Relaxed structures from a DFT study of a neutral C atom on Si's site in clean Si(001)-2×1, strained by −1.5% in its plane

They can include metastable forms, forms that only their symmetry keeps from distorting, and reference structures, such as a clean host or a free molecule. Many lattices were held, and may come from another functional. Learned potentials proposed many of the starting structures, and made any amorphous part.

A slab (1 C, 32 H and 223 Si atoms), relaxed in r2SCAN+rVV10 with the first 64 atoms held:
256
Lattice="15.1441 0 0 0 15.1441 0 0 0 32.5" pbc="T T F"
H 1.122 1.893 6
H 2.664 1.893 6
H 4.908 1.893 6
H 6.45 1.893 6
H 8.694 1.893 6
H 10.236 1.893 6
H 12.48 1.893 6
H 14.022 1.893 6
H 1.122 5.679 6
H 2.664 5.679 6
H 4.908 5.679 6
H 6.45 5.679 6
H 8.694 5.679 6
H 10.236 5.679 6
H 12.48 5.679 6
H 14.022 5.679 6
H 1.122 9.465 6
H 2.664 9.465 6
H 4.908 9.465 6
H 6.45 9.465 6
H 8.694 9.465 6
H 10.236 9.465 6
H 12.48 9.465 6
H 14.022 9.465 6
H 1.122 13.251 6
H 2.664 13.251 6
H 4.908 13.251 6
H 6.45 13.251 6
H 8.694 13.251 6
H 10.236 13.251 6
H 12.48 13.251 6
H 14.022 13.251 6
Si 0 1.893 6.98
Si 3.786 1.893 6.98
Si 7.572 1.893 6.98
Si 11.358 1.893 6.98
Si 0 5.679 6.98
Si 3.786 5.679 6.98
Si 7.572 5.679 6.98
Si 11.358 5.679 6.98
Si 0 9.465 6.98
Si 3.786 9.465 6.98
Si 7.572 9.465 6.98
Si 11.358 9.465 6.98
Si 0 13.251 6.98
Si 3.786 13.251 6.98
Si 7.572 13.251 6.98
Si 11.358 13.251 6.98
Si 0 0 8.354
Si 3.786 0 8.354
Si 7.572 0 8.354
Si 11.358 0 8.354
Si 0 3.786 8.354
Si 3.786 3.786 8.354
Si 7.572 3.786 8.354
Si 11.358 3.786 8.354
Si 0 7.572 8.354
Si 3.786 7.572 8.354
Si 7.572 7.572 8.354
Si 11.358 7.572 8.354
Si 0 11.358 8.354
Si 3.786 11.358 8.354
Si 7.572 11.358 8.354
Si 11.358 11.358 8.354
Si 1.893 0 9.729
Si 5.678 0 9.726
Si 9.465 0 9.72
Si 13.252 0 9.726
Si 1.893 3.787 9.721
Si 5.679 3.787 9.725
Si 9.465 3.786 9.719
Si 13.251 3.787 9.726
Si 1.894 7.572 9.721
Si 5.679 7.572 9.725
Si 9.465 7.572 9.718
Si 13.251 7.572 9.725
Si 1.893 11.358 9.72
Si 5.679 11.357 9.725
Si 9.465 11.358 9.718
Si 13.251 11.357 9.725
Si 1.893 1.9 11.098
Si 5.678 1.894 11.098
Si 9.466 1.895 11.087
Si 13.253 1.894 11.098
Si 1.894 5.679 11.091
Si 5.679 5.68 11.099
Si 9.465 5.679 11.086
Si 13.251 5.68 11.099
Si 1.893 9.465 11.091
Si 5.679 9.465 11.099
Si 9.465 9.465 11.086
Si 13.25 9.464 11.099
Si 1.893 13.244 11.098
Si 9.465 13.25 11.087
Si 5.678 13.25 11.098
Si 13.253 13.25 11.098
Si 0.002 1.902 12.473
Si 3.785 1.902 12.473
Si 7.577 1.894 12.462
Si 11.354 1.895 12.462
Si 0.005 5.68 12.466
Si 3.781 5.68 12.468
Si 7.58 5.68 12.463
Si 11.35 5.68 12.463
Si 0.005 9.464 12.466
Si 3.781 9.466 12.467
Si 7.579 9.464 12.463
Si 11.35 9.464 12.463
Si 0.002 13.242 12.473
Si 3.785 13.243 12.473
Si 7.577 13.25 12.462
Si 11.353 13.25 12.462
Si 0.009 0 13.831
Si 3.772 0.001 13.832
Si 7.58 0 13.83
Si 11.344 0 13.83
Si 7.586 3.787 13.833
Si 11.352 3.788 13.834
Si 0.004 7.572 13.839
Si 3.773 7.573 13.838
Si 7.582 7.572 13.835
Si 11.339 7.572 13.835
Si 7.586 11.357 13.833
Si 11.352 11.357 13.834
Si 0.003 3.798 13.852
Si 3.792 3.797 13.853
Si 0.002 11.346 13.851
Si 3.792 11.349 13.853
Si 1.89 0.001 15.225
Si 5.676 0 15.177
Si 9.462 0 15.222
Si 13.248 0 15.175
Si 1.898 3.789 15.23
Si 5.704 3.806 15.209
Si 9.47 3.782 15.221
Si 13.238 3.811 15.208
Si 1.888 7.573 15.228
Si 5.679 7.572 15.185
Si 9.459 7.572 15.233
Si 13.239 7.572 15.186
Si 5.703 11.338 15.209
Si 13.238 11.333 15.208
Si 1.897 11.356 15.23
Si 9.469 11.362 15.222
Si 5.685 1.891 16.541
Si 13.254 1.895 16.534
Si 13.255 13.248 16.534
Si 5.686 13.252 16.54
Si 1.895 1.893 16.606
Si 9.467 1.891 16.603
Si 1.89 5.681 16.609
Si 5.709 5.709 16.581
Si 9.462 5.669 16.604
Si 13.215 5.711 16.585
Si 5.709 9.435 16.581
Si 13.215 9.432 16.585
Si 1.89 9.464 16.609
Si 9.462 9.475 16.604
Si 1.895 13.252 16.606
Si 9.468 13.253 16.604
Si 3.824 1.894 17.94
Si 7.543 1.888 17.944
Si 11.398 1.892 17.935
Si 15.11 1.895 17.94
Si 3.822 5.681 17.941
Si 15.103 5.682 17.944
Si 3.822 9.463 17.942
Si 15.103 9.464 17.944
Si 3.825 13.251 17.939
Si 7.543 13.257 17.944
Si 11.398 13.25 17.935
Si 15.111 13.251 17.94
Si 7.582 5.719 17.998
Si 11.338 5.721 18.002
Si 7.582 9.424 17.999
Si 11.338 9.421 18.002
Si 3.874 0 19.307
Si 7.562 0 19.322
Si 11.459 -0.001 19.3
Si 15.123 0.001 19.308
Si 3.813 3.786 19.309
Si 7.49 3.785 19.302
Si 11.382 3.784 19.303
Si 15.059 3.786 19.31
Si 3.891 7.572 19.304
Si 15.067 7.573 19.308
Si 3.814 11.359 19.309
Si 7.491 11.359 19.302
Si 11.383 11.359 19.302
Si 15.059 11.36 19.31
Si 7.807 7.571 19.462
Si 11.135 7.571 19.476
C 9.46 7.571 20.526
Si 1.931 0.001 20.566
Si 9.53 -0.001 20.566
Si 1.861 3.789 20.567
Si 9.43 3.878 20.554
Si 1.914 7.573 20.563
Si 9.431 11.264 20.553
Si 1.861 11.358 20.567
Si 5.715 0 20.783
Si 13.295 0 20.785
Si 5.646 3.788 20.782
Si 13.215 3.791 20.783
Si 5.785 7.571 20.752
Si 13.185 7.572 20.761
Si 5.646 11.354 20.781
Si 13.215 11.351 20.784
Si 9.476 5.972 21.661
Si 9.476 9.169 21.66
Si 1.895 1.894 21.912
Si 9.483 1.944 21.903
Si 1.888 5.683 21.916
Si 1.889 9.463 21.915
Si 9.483 13.197 21.903
Si 1.894 13.252 21.913
Si 5.672 1.892 22.191
Si 13.256 1.894 22.193
Si 5.661 5.698 22.168
Si 13.25 5.694 22.177
Si 5.661 9.444 22.167
Si 13.25 9.448 22.177
Si 13.256 13.249 22.193
Si 5.672 13.251 22.191
Si 7.715 5.641 23.296
Si 11.196 5.87 23.3
Si 11.195 9.274 23.3
Si 7.715 9.5 23.295
Si 7.674 1.992 23.433
Si 7.673 13.15 23.433
Si 3.686 1.781 23.464
Si 11.274 1.785 23.473
Si 0.103 2.004 23.461
Si 0.089 5.571 23.459
Si 3.686 5.799 23.462
Si 3.686 9.346 23.462
Si 0.089 9.568 23.457
Si 0.101 13.135 23.463
Si 3.686 13.364 23.463
Si 11.274 13.359 23.473
Si 10.368 3.825 24.062
Si 10.367 11.319 24.062
Si 8.574 -0.001 24.209
Si 2.799 3.791 24.196
Si 0.984 7.569 24.203
Si 8.604 7.57 24.174
Si 2.799 11.354 24.195
Si 0.988 15.141 24.203
Si 8.18 3.867 24.773
Si 8.179 11.274 24.773
Si 10.83 7.572 24.94
Si 3.201 0 24.959
Si 10.786 0 24.965
Si 0.585 3.789 24.951
Si 3.198 7.572 24.964
Si 0.585 11.349 24.95

A slab (1 C, 32 H and 223 Si atoms), relaxed in r2SCAN+rVV10 with the first 64 atoms held:
256
Lattice="15.1441 0 0 0 15.1441 0 0 0 32.5" pbc="T T F"
H 1.122 1.893 6
H 2.664 1.893 6
H 4.908 1.893 6
H 6.45 1.893 6
H 8.694 1.893 6
H 10.236 1.893 6
H 12.48 1.893 6
H 14.022 1.893 6
H 1.122 5.679 6
H 2.664 5.679 6
H 4.908 5.679 6
H 6.45 5.679 6
H 8.694 5.679 6
H 10.236 5.679 6
H 12.48 5.679 6
H 14.022 5.679 6
H 1.122 9.465 6
H 2.664 9.465 6
H 4.908 9.465 6
H 6.45 9.465 6
H 8.694 9.465 6
H 10.236 9.465 6
H 12.48 9.465 6
H 14.022 9.465 6
H 1.122 13.251 6
H 2.664 13.251 6
H 4.908 13.251 6
H 6.45 13.251 6
H 8.694 13.251 6
H 10.236 13.251 6
H 12.48 13.251 6
H 14.022 13.251 6
Si 0 1.893 6.98
Si 3.786 1.893 6.98
Si 7.572 1.893 6.98
Si 11.358 1.893 6.98
Si 0 5.679 6.98
Si 3.786 5.679 6.98
Si 7.572 5.679 6.98
Si 11.358 5.679 6.98
Si 0 9.465 6.98
Si 3.786 9.465 6.98
Si 7.572 9.465 6.98
Si 11.358 9.465 6.98
Si 0 13.251 6.98
Si 3.786 13.251 6.98
Si 7.572 13.251 6.98
Si 11.358 13.251 6.98
Si 0 0 8.354
Si 3.786 0 8.354
Si 7.572 0 8.354
Si 11.358 0 8.354
Si 0 3.786 8.354
Si 3.786 3.786 8.354
Si 7.572 3.786 8.354
Si 11.358 3.786 8.354
Si 0 7.572 8.354
Si 3.786 7.572 8.354
Si 7.572 7.572 8.354
Si 11.358 7.572 8.354
Si 0 11.358 8.354
Si 3.786 11.358 8.354
Si 7.572 11.358 8.354
Si 11.358 11.358 8.354
Si 1.897 0.008 9.725
Si 5.678 0.002 9.725
Si 9.466 0.002 9.718
Si 13.248 0.007 9.731
Si 1.894 3.787 9.719
Si 5.679 3.787 9.725
Si 9.465 3.787 9.718
Si 13.249 3.787 9.727
Si 1.895 7.571 9.72
Si 5.68 7.57 9.725
Si 9.465 7.571 9.718
Si 13.25 7.571 9.727
Si 1.896 11.35 9.725
Si 5.678 11.356 9.725
Si 9.466 11.356 9.718
Si 13.248 11.351 9.731
Si 1.905 1.905 11.101
Si 5.679 1.896 11.098
Si 9.465 1.896 11.086
Si 13.239 1.904 11.113
Si 1.896 5.679 11.088
Si 5.682 5.679 11.1
Si 9.463 5.679 11.085
Si 13.247 5.679 11.102
Si 1.905 9.453 11.101
Si 5.679 9.462 11.098
Si 9.465 9.462 11.085
Si 13.239 9.455 11.113
Si 1.893 13.251 11.081
Si 5.679 13.251 11.094
Si 9.467 13.251 11.08
Si 13.252 13.251 11.094
Si 0.007 1.898 12.461
Si 3.797 1.918 12.488
Si 7.58 1.893 12.458
Si 11.331 1.916 12.488
Si 0.007 5.678 12.458
Si 3.784 5.678 12.467
Si 7.581 5.678 12.465
Si 11.344 5.679 12.468
Si 3.798 9.441 12.488
Si 11.331 9.443 12.487
Si 0.007 9.459 12.461
Si 7.58 9.464 12.458
Si 0.008 13.251 12.458
Si 3.778 13.252 12.456
Si 7.581 13.251 12.454
Si 11.351 13.251 12.456
Si 0.009 0.002 13.826
Si 3.771 0.003 13.825
Si 11.34 0.002 13.826
Si 0.014 3.79 13.832
Si 7.589 3.781 13.832
Si 0.008 7.567 13.831
Si 7.581 7.574 13.832
Si 0.017 11.356 13.826
Si 3.778 11.356 13.825
Si 7.592 11.358 13.822
Si 11.348 11.357 13.826
Si 7.583 15.143 13.823
Si 3.815 3.819 13.877
Si 11.314 3.817 13.876
Si 3.807 7.539 13.876
Si 11.307 7.542 13.873
Si 1.89 0.002 15.219
Si 5.676 0 15.163
Si 9.461 -0.001 15.22
Si 13.245 0.003 15.167
Si 1.902 3.789 15.223
Si 5.739 3.837 15.242
Si 13.249 3.792 15.175
Si 5.728 7.516 15.241
Si 1.893 7.569 15.223
Si 13.24 7.566 15.173
Si 1.899 11.355 15.22
Si 5.686 11.357 15.161
Si 9.47 11.358 15.22
Si 13.256 11.354 15.167
Si 9.417 3.831 15.29
Si 9.409 7.526 15.288
Si 5.687 1.894 16.518
Si 13.249 1.895 16.529
Si 13.199 5.679 16.534
Si 5.684 9.462 16.515
Si 13.249 9.462 16.528
Si 5.679 13.25 16.516
Si 13.252 13.251 16.518
Si 1.896 1.894 16.601
Si 9.464 1.893 16.597
Si 1.929 5.679 16.598
Si 1.896 9.463 16.601
Si 9.463 9.463 16.596
Si 1.894 13.251 16.595
Si 9.466 13.251 16.598
Si 5.947 5.676 16.725
Si 9.195 5.679 16.782
Si 3.831 1.896 17.927
Si 11.394 1.899 17.936
Si 15.107 1.897 17.932
Si 7.537 1.982 17.922
Si 3.904 5.677 17.922
C 7.538 5.679 17.911
Si 11.3 5.68 17.934
Si 15.101 5.681 17.92
Si 7.534 9.376 17.917
Si 3.831 9.457 17.926
Si 11.393 9.457 17.934
Si 15.106 9.465 17.932
Si 3.825 13.25 17.923
Si 7.531 13.25 17.919
Si 11.4 13.252 17.926
Si 15.106 13.253 17.924
Si 7.514 4.064 19.083
Si 7.548 7.293 19.075
Si 3.872 -0.001 19.29
Si 7.539 0.038 19.278
Si 11.445 0 19.298
Si 15.112 -0.001 19.294
Si 3.82 3.794 19.291
Si 11.392 3.795 19.306
Si 15.062 3.796 19.294
Si 3.868 7.56 19.293
Si 11.44 7.561 19.305
Si 15.111 7.567 19.294
Si 7.488 11.316 19.275
Si 3.821 11.355 19.289
Si 11.395 11.358 19.293
Si 15.061 11.363 19.294
Si 1.864 3.792 20.543
Si 9.39 3.836 20.476
Si 9.437 7.501 20.463
Si 1.922 7.562 20.546
Si 1.865 11.357 20.542
Si 9.429 11.352 20.528
Si 1.924 15.139 20.543
Si 9.489 15.133 20.534
Si 5.709 3.851 20.677
Si 5.768 7.509 20.68
Si 5.719 0.002 20.76
Si 13.287 0.002 20.78
Si 13.227 3.797 20.779
Si 13.287 7.567 20.779
Si 5.657 11.351 20.758
Si 13.223 11.363 20.777
Si 9.419 1.917 21.818
Si 9.419 9.417 21.802
Si 1.89 1.894 21.877
Si 1.894 5.676 21.904
Si 9.471 5.673 21.9
Si 1.886 9.461 21.88
Si 1.902 13.247 21.895
Si 9.463 13.238 21.893
Si 5.714 1.937 22.102
Si 5.711 9.422 22.107
Si 13.259 1.902 22.178
Si 5.682 5.68 22.164
Si 13.259 5.682 22.201
Si 13.25 9.465 22.177
Si 5.691 13.248 22.168
Si 13.262 13.255 22.196
Si 3.715 1.824 23.377
Si 11.224 1.834 23.368
Si 0.11 2.003 23.445
Si 7.672 2.004 23.407
Si 7.665 5.55 23.444
Si 3.699 5.808 23.442
Si 3.708 9.346 23.386
Si 11.211 9.357 23.357
Si 7.676 9.543 23.394
Si 0.103 9.568 23.441
Si 7.67 13.124 23.446
Si 3.707 13.375 23.433
Si 0.109 5.56 23.465
Si 11.264 5.822 23.46
Si 0.119 13.135 23.457
Si 11.263 13.386 23.451
Si 10.354 11.375 24.144
Si 1.019 0.003 24.174
Si 2.815 3.804 24.17
Si 10.347 3.825 24.165
Si 8.564 7.55 24.172
Si 1.003 7.568 24.185
Si 2.834 11.358 24.153
Si 8.55 15.14 24.156
Si 3.248 0.041 24.893
Si 10.761 0.061 24.882
Si 0.609 3.775 24.948
Si 8.139 3.767 24.931
Si 3.224 7.598 24.921
Si 10.775 7.62 24.927
Si 0.623 11.342 24.931
Si 8.152 11.319 24.9

A slab (1 C, 32 H and 223 Si atoms), relaxed in r2SCAN+rVV10 with the first 64 atoms held:
256
Lattice="15.1441 0 0 0 15.1441 0 0 0 32.5" pbc="T T F"
H 1.122 1.893 6
H 2.664 1.893 6
H 4.908 1.893 6
H 6.45 1.893 6
H 8.694 1.893 6
H 10.236 1.893 6
H 12.48 1.893 6
H 14.022 1.893 6
H 1.122 5.679 6
H 2.664 5.679 6
H 4.908 5.679 6
H 6.45 5.679 6
H 8.694 5.679 6
H 10.236 5.679 6
H 12.48 5.679 6
H 14.022 5.679 6
H 1.122 9.465 6
H 2.664 9.465 6
H 4.908 9.465 6
H 6.45 9.465 6
H 8.694 9.465 6
H 10.236 9.465 6
H 12.48 9.465 6
H 14.022 9.465 6
H 1.122 13.251 6
H 2.664 13.251 6
H 4.908 13.251 6
H 6.45 13.251 6
H 8.694 13.251 6
H 10.236 13.251 6
H 12.48 13.251 6
H 14.022 13.251 6
Si 0 1.893 6.98
Si 3.786 1.893 6.98
Si 7.572 1.893 6.98
Si 11.358 1.893 6.98
Si 0 5.679 6.98
Si 3.786 5.679 6.98
Si 7.572 5.679 6.98
Si 11.358 5.679 6.98
Si 0 9.465 6.98
Si 3.786 9.465 6.98
Si 7.572 9.465 6.98
Si 11.358 9.465 6.98
Si 0 13.251 6.98
Si 3.786 13.251 6.98
Si 7.572 13.251 6.98
Si 11.358 13.251 6.98
Si 0 0 8.354
Si 3.786 0 8.354
Si 7.572 0 8.354
Si 11.358 0 8.354
Si 0 3.786 8.354
Si 3.786 3.786 8.354
Si 7.572 3.786 8.354
Si 11.358 3.786 8.354
Si 0 7.572 8.354
Si 3.786 7.572 8.354
Si 7.572 7.572 8.354
Si 11.358 7.572 8.354
Si 0 11.358 8.354
Si 3.786 11.358 8.354
Si 7.572 11.358 8.354
Si 11.358 11.358 8.354
Si 1.893 0 9.715
Si 5.681 0 9.722
Si 9.463 0 9.715
Si 13.251 0 9.721
Si 1.893 3.785 9.713
Si 5.697 3.817 9.748
Si 9.447 3.817 9.74
Si 13.251 3.785 9.719
Si 1.893 7.572 9.712
Si 5.677 7.572 9.723
Si 9.467 7.572 9.715
Si 13.252 7.572 9.718
Si 5.697 11.328 9.748
Si 9.447 11.327 9.74
Si 1.893 11.358 9.713
Si 13.251 11.359 9.719
Si 1.895 1.893 11.077
Si 5.682 1.901 11.086
Si 9.464 1.902 11.072
Si 13.25 1.893 11.089
Si 1.895 5.68 11.074
Si 5.726 5.726 11.149
Si 9.417 5.726 11.136
Si 13.251 5.679 11.085
Si 5.726 9.419 11.149
Si 9.418 9.418 11.136
Si 1.895 9.464 11.074
Si 13.251 9.465 11.085
Si 5.682 13.243 11.086
Si 9.463 13.242 11.072
Si 1.894 13.25 11.077
Si 13.25 13.251 11.09
Si 0.008 1.892 12.448
Si 3.782 1.896 12.448
Si 7.581 1.938 12.444
Si 11.348 1.896 12.448
Si 0.008 5.678 12.444
Si 3.783 5.684 12.441
Si 11.347 5.683 12.438
Si 0.008 9.465 12.444
Si 3.783 9.461 12.441
Si 11.347 9.462 12.438
Si 3.782 13.249 12.448
Si 7.581 13.206 12.444
Si 11.347 13.249 12.448
Si 0.008 13.251 12.448
Si 7.58 5.944 12.632
Si 7.58 9.2 12.632
Si 0.008 -0.001 13.815
Si 3.771 0 13.812
Si 7.58 0 13.8
Si 11.338 0 13.812
Si 0.016 3.786 13.813
Si 3.784 3.792 13.812
Si 11.343 3.792 13.812
Si 7.589 3.874 13.809
Si 0.011 7.571 13.81
Si 3.865 7.572 13.804
C 7.579 7.572 13.793
Si 11.255 7.572 13.799
Si 7.589 11.27 13.809
Si 0.016 11.357 13.813
Si 3.784 11.353 13.812
Si 11.343 11.353 13.812
Si 5.952 7.572 14.945
Si 9.187 7.572 14.986
Si 5.679 0 15.148
Si 13.203 7.572 15.137
Si 1.89 0 15.205
Si 9.454 0 15.2
Si 13.244 0 15.153
Si 1.901 3.787 15.201
Si 5.692 3.788 15.154
Si 9.461 3.786 15.204
Si 13.252 3.787 15.15
Si 1.935 7.572 15.19
Si 1.901 11.357 15.201
Si 5.692 11.356 15.154
Si 9.461 11.358 15.204
Si 13.252 11.356 15.15
Si 5.735 5.733 16.427
Si 5.735 9.411 16.428
Si 5.684 1.892 16.506
Si 13.248 1.894 16.508
Si 9.404 5.732 16.497
Si 13.243 5.687 16.498
Si 9.403 9.412 16.496
Si 13.243 9.457 16.499
Si 13.248 13.249 16.507
Si 5.684 13.252 16.505
Si 1.895 1.895 16.581
Si 9.458 1.892 16.58
Si 1.899 5.686 16.572
Si 1.899 9.458 16.572
Si 1.895 13.249 16.581
Si 9.458 13.252 16.58
Si 3.829 1.893 17.907
Si 7.532 1.893 17.918
Si 11.389 1.893 17.908
Si 15.106 1.896 17.911
Si 3.862 5.715 17.853
Si 7.531 5.678 17.903
Si 11.352 5.714 17.852
Si 15.105 5.687 17.9
Si 3.862 9.428 17.853
Si 11.352 9.428 17.852
Si 7.531 9.467 17.903
Si 15.105 9.458 17.901
Si 11.389 13.249 17.907
Si 15.105 13.249 17.91
Si 3.829 13.251 17.907
Si 7.532 13.252 17.917
Si 3.841 3.813 19.239
Si 11.365 3.813 19.239
Si 3.842 11.331 19.239
Si 11.366 11.33 19.238
Si 3.873 0 19.279
Si 7.536 0 19.286
Si 11.437 -0.001 19.278
Si 15.109 0 19.277
Si 7.485 3.79 19.279
Si 15.06 3.795 19.27
Si 3.879 7.572 19.268
Si 7.537 7.572 19.273
Si 11.428 7.571 19.265
Si 15.111 7.572 19.277
Si 15.06 11.35 19.27
Si 7.485 11.355 19.279
Si 1.924 0.002 20.524
Si 1.88 3.804 20.499
Si 9.434 3.79 20.527
Si 1.928 7.573 20.521
Si 9.489 7.571 20.53
Si 1.881 11.344 20.499
Si 9.434 11.352 20.526
Si 9.493 15.142 20.535
Si 13.201 3.802 20.73
Si 13.274 7.572 20.747
Si 13.201 11.341 20.73
Si 5.708 0 20.766
Si 13.278 0 20.754
Si 5.643 3.791 20.755
Si 5.712 7.572 20.759
Si 5.643 11.353 20.756
Si 1.9 1.908 21.853
Si 9.463 1.896 21.875
Si 1.896 5.681 21.87
Si 9.46 5.679 21.879
Si 1.896 9.466 21.868
Si 9.461 9.463 21.879
Si 1.9 13.24 21.854
Si 9.464 13.245 21.875
Si 13.239 1.905 22.146
Si 13.239 13.239 22.147
Si 5.675 1.898 22.169
Si 5.676 5.68 22.171
Si 13.243 5.681 22.159
Si 5.677 9.464 22.171
Si 13.243 9.463 22.159
Si 5.675 13.247 22.17
Si 3.676 1.788 23.423
Si 11.256 1.786 23.424
Si 0.099 2.017 23.396
Si 7.672 2.008 23.428
Si 0.097 5.563 23.415
Si 7.67 5.566 23.433
Si 3.68 5.792 23.43
Si 11.254 5.794 23.429
Si 3.68 9.353 23.429
Si 11.254 9.353 23.428
Si 0.098 9.577 23.413
Si 7.671 9.577 23.433
Si 0.098 13.124 23.397
Si 7.672 13.133 23.427
Si 3.676 13.358 23.422
Si 11.256 13.359 23.425
Si 0.97 15.142 24.131
Si 8.558 -0.001 24.162
Si 2.785 3.79 24.17
Si 10.367 3.789 24.169
Si 0.981 7.57 24.158
Si 8.558 7.572 24.172
Si 2.786 11.356 24.167
Si 10.367 11.357 24.171
Si 3.172 0.001 24.901
Si 10.772 0 24.913
Si 0.569 3.783 24.914
Si 8.155 3.785 24.928
Si 3.19 7.573 24.92
Si 10.771 7.574 24.925
Si 0.57 11.357 24.913
Si 8.155 11.357 24.928
